Relaxed structures: Fm-3m BaO(100) on P42/nmc HfO2(001)

4 cells of BaO(100) on 5 of HfO2(001), with [01-1] along [120]; the film is strained by +2.2% and +2.2% in the plane and −1.1% along its normal. The learned potential PET-MAD placed the film on the substrate, for up to three pairs of terminations. DFT then relaxed up to 6 Å on each side of the interface, with the rest of the substrate held and the rest of the film rigid, and the same atoms of each slab alone.

The interface (28 Ba, 35 Hf and 98 O atoms), relaxed in r2SCAN+rVV10:
161
Lattice="3.5642 7.1284 0 -7.1284 3.5642 0 0 0 50.4" pbc="T T F"
O -5.373 3.572 6.848
O -1.809 3.572 6.848
O 1.755 3.572 6.848
O -1.809 7.136 6.848
O 1.755 7.136 6.848
Hf -1.805 1.789 7.792
Hf -5.369 5.354 7.792
Hf -1.805 5.354 7.792
Hf 1.76 5.354 7.792
Hf -1.805 8.918 7.792
O -0.022 1.791 8.726
O -3.586 5.355 8.726
O -0.022 5.355 8.726
O -3.586 8.92 8.726
O -0.022 8.92 8.726
O -5.367 3.571 9.457
O -1.803 3.571 9.457
O 1.761 3.571 9.457
O -1.803 7.135 9.457
O 1.761 7.135 9.457
Hf -3.588 3.565 10.43
Hf -0.024 3.565 10.43
Hf -3.588 7.129 10.43
Hf -0.024 7.129 10.43
Hf 3.541 7.129 10.43
O -0.004 1.783 11.429
O -3.569 5.347 11.429
O -0.004 5.347 11.429
O -3.569 8.911 11.429
O -0.004 8.911 11.429
O -5.345 3.564 12.027
O -1.78 3.564 12.027
O -5.345 7.129 12.027
O -1.78 7.129 12.027
O 1.784 7.129 12.027
Hf -1.782 1.782 13.04
Hf -5.346 5.346 13.04
Hf -1.782 5.346 13.04
Hf 1.782 5.346 13.04
Hf -1.782 8.911 13.04
O -3.564 1.782 14.079
O 0 1.782 14.079
O -3.564 5.346 14.079
O 0 5.346 14.079
O -3.564 8.911 14.079
O -5.346 3.564 14.578
O -1.782 3.564 14.578
O 1.782 3.564 14.578
O -1.782 7.128 14.578
O 1.782 7.128 14.578
Hf 0 0 15.617
Hf -3.564 3.564 15.617
Hf 0 3.564 15.617
Hf -3.564 7.128 15.617
Hf 0 7.128 15.617
O -3.564 1.782 16.655
O 0 1.782 16.655
O -3.564 5.346 16.655
O 0 5.346 16.655
O -3.564 8.911 16.655
O -5.346 3.564 17.154
O -1.782 3.564 17.154
O 1.782 3.564 17.154
O -1.782 7.128 17.154
O 1.782 7.128 17.154
Hf -1.782 1.782 18.193
Hf -5.346 5.346 18.193
Hf -1.782 5.346 18.193
Hf 1.782 5.346 18.193
Hf -1.782 8.911 18.193
O -0.002 1.79 19.201
O -0.008 5.346 19.195
O -3.558 5.357 19.208
O -3.559 8.941 19.19
O 0 8.908 19.215
O 1.779 7.129 19.745
O -5.353 3.573 19.769
O -5.339 7.139 19.751
O -1.806 3.59 19.88
O -1.788 7.107 19.885
Hf -0.008 0.011 20.793
Hf -3.612 3.569 20.814
Hf 0.037 3.616 20.783
Hf -3.6 7.019 20.826
Hf 0.05 7.105 20.778
O -0.163 1.848 21.743
O -3.903 5.285 21.741
O 0.103 5.369 21.734
O -3.593 8.845 21.735
O -0.12 8.892 21.813
O -5.601 3.527 22.431
O 1.685 3.547 22.428
O 1.772 7.179 22.399
O -1.953 3.701 22.833
O -1.972 6.936 22.816
Hf -5.585 5.323 23.337
Hf 1.808 5.356 23.278
Hf -1.999 1.819 23.415
Hf -1.906 8.848 23.353
Hf -1.868 5.333 24.114
O -0.241 1.774 24.39
O -4.007 5.209 24.45
O 0.245 5.443 24.402
O -3.615 8.891 24.405
O -0.209 8.936 24.423
O -1.832 5.392 26.058
Ba -4.059 3.808 26.909
Ba 0.951 6.162 26.977
Ba -2.883 7.851 26.969
Ba -0.286 2.207 27.078
O -2.778 1.656 27.325
O -6.598 3.328 27.295
O 1.877 3.783 27.316
O -4.077 4.228 29.729
O -2.412 7.685 29.69
O 1.041 6.032 29.787
Ba -5.087 6.818 29.812
Ba 0.258 8.648 29.796
Ba -3.343 10.384 29.809
O -0.549 2.436 29.854
Ba -1.507 5.05 29.87
Ba -0.61 2.398 32.516
Ba -4.174 4.18 32.516
O -1.501 5.071 32.516
Ba 1.172 5.962 32.516
O -5.065 6.853 32.516
Ba -2.392 7.744 32.516
O 0.281 8.635 32.516
O -3.283 10.417 32.516
O -0.61 2.398 35.243
O -4.174 4.18 35.243
Ba -1.501 5.071 35.243
O 1.172 5.962 35.243
Ba -5.065 6.853 35.243
O -2.392 7.744 35.243
Ba 0.281 8.635 35.243
Ba -3.283 10.417 35.243
Ba -0.61 2.398 37.97
Ba -4.174 4.18 37.97
O -1.501 5.071 37.97
Ba 1.172 5.962 37.97
O -5.065 6.853 37.97
Ba -2.392 7.744 37.97
O 0.281 8.635 37.97
O -3.283 10.417 37.97
Ba -1.498 5.076 40.714
Ba -5.062 6.858 40.714
Ba 0.284 8.64 40.714
Ba -3.28 10.422 40.714
O -0.623 2.395 40.769
O -4.187 4.177 40.769
O 1.159 5.959 40.769
O -2.405 7.741 40.769
O -1.502 5.053 43.275
O -5.066 6.836 43.275
O 0.28 8.618 43.275
O -3.284 10.4 43.275
Ba -0.613 2.397 43.395
Ba -4.177 4.18 43.395
Ba 1.17 5.962 43.395
Ba -2.395 7.744 43.395

The strained slab of Fm-3m BaO(100) alone (28 Ba and 28 O atoms), relaxed in r2SCAN+rVV10:
56
Lattice="3.5642 7.1284 0 -7.1284 3.5642 0 0 0 30.24" pbc="T T F"
Ba -0.509 2.3 6.98
Ba -4.073 4.083 6.978
Ba 1.266 5.869 6.979
Ba -2.297 7.649 6.977
O -1.349 5.084 7.099
O -4.914 6.864 7.1
O 0.434 8.645 7.1
O -3.129 10.428 7.1
O -0.505 2.319 9.586
O -4.066 4.102 9.588
O 1.278 5.885 9.587
O -2.288 7.665 9.588
Ba -1.399 4.984 9.658
Ba -4.963 6.759 9.657
Ba 0.383 8.547 9.658
Ba -3.185 10.325 9.657
Ba -0.501 2.319 12.398
Ba -4.065 4.101 12.398
O -1.391 4.992 12.398
Ba 1.282 5.883 12.398
O -4.956 6.774 12.398
Ba -2.283 7.665 12.398
O 0.391 8.556 12.398
O -3.174 10.338 12.398
O -0.501 2.319 15.126
O -4.065 4.101 15.126
Ba -1.391 4.992 15.126
O 1.282 5.883 15.126
Ba -4.956 6.774 15.126
O -2.283 7.665 15.126
Ba 0.391 8.556 15.126
Ba -3.174 10.338 15.126
Ba -0.501 2.319 17.853
Ba -4.065 4.101 17.853
O -1.391 4.992 17.853
Ba 1.282 5.883 17.853
O -4.956 6.774 17.853
Ba -2.283 7.665 17.853
O 0.391 8.556 17.853
O -3.174 10.338 17.853
Ba -1.389 4.997 20.596
Ba -4.953 6.779 20.596
Ba 0.394 8.561 20.596
Ba -3.171 10.343 20.596
O -0.513 2.316 20.652
O -4.078 4.098 20.652
O 1.269 5.88 20.652
O -2.296 7.662 20.652
O -1.393 4.974 23.158
O -4.957 6.757 23.158
O 0.389 8.539 23.158
O -3.175 10.321 23.158
Ba -0.503 2.318 23.278
Ba -4.067 4.101 23.278
Ba 1.279 5.883 23.278
Ba -2.285 7.665 23.278
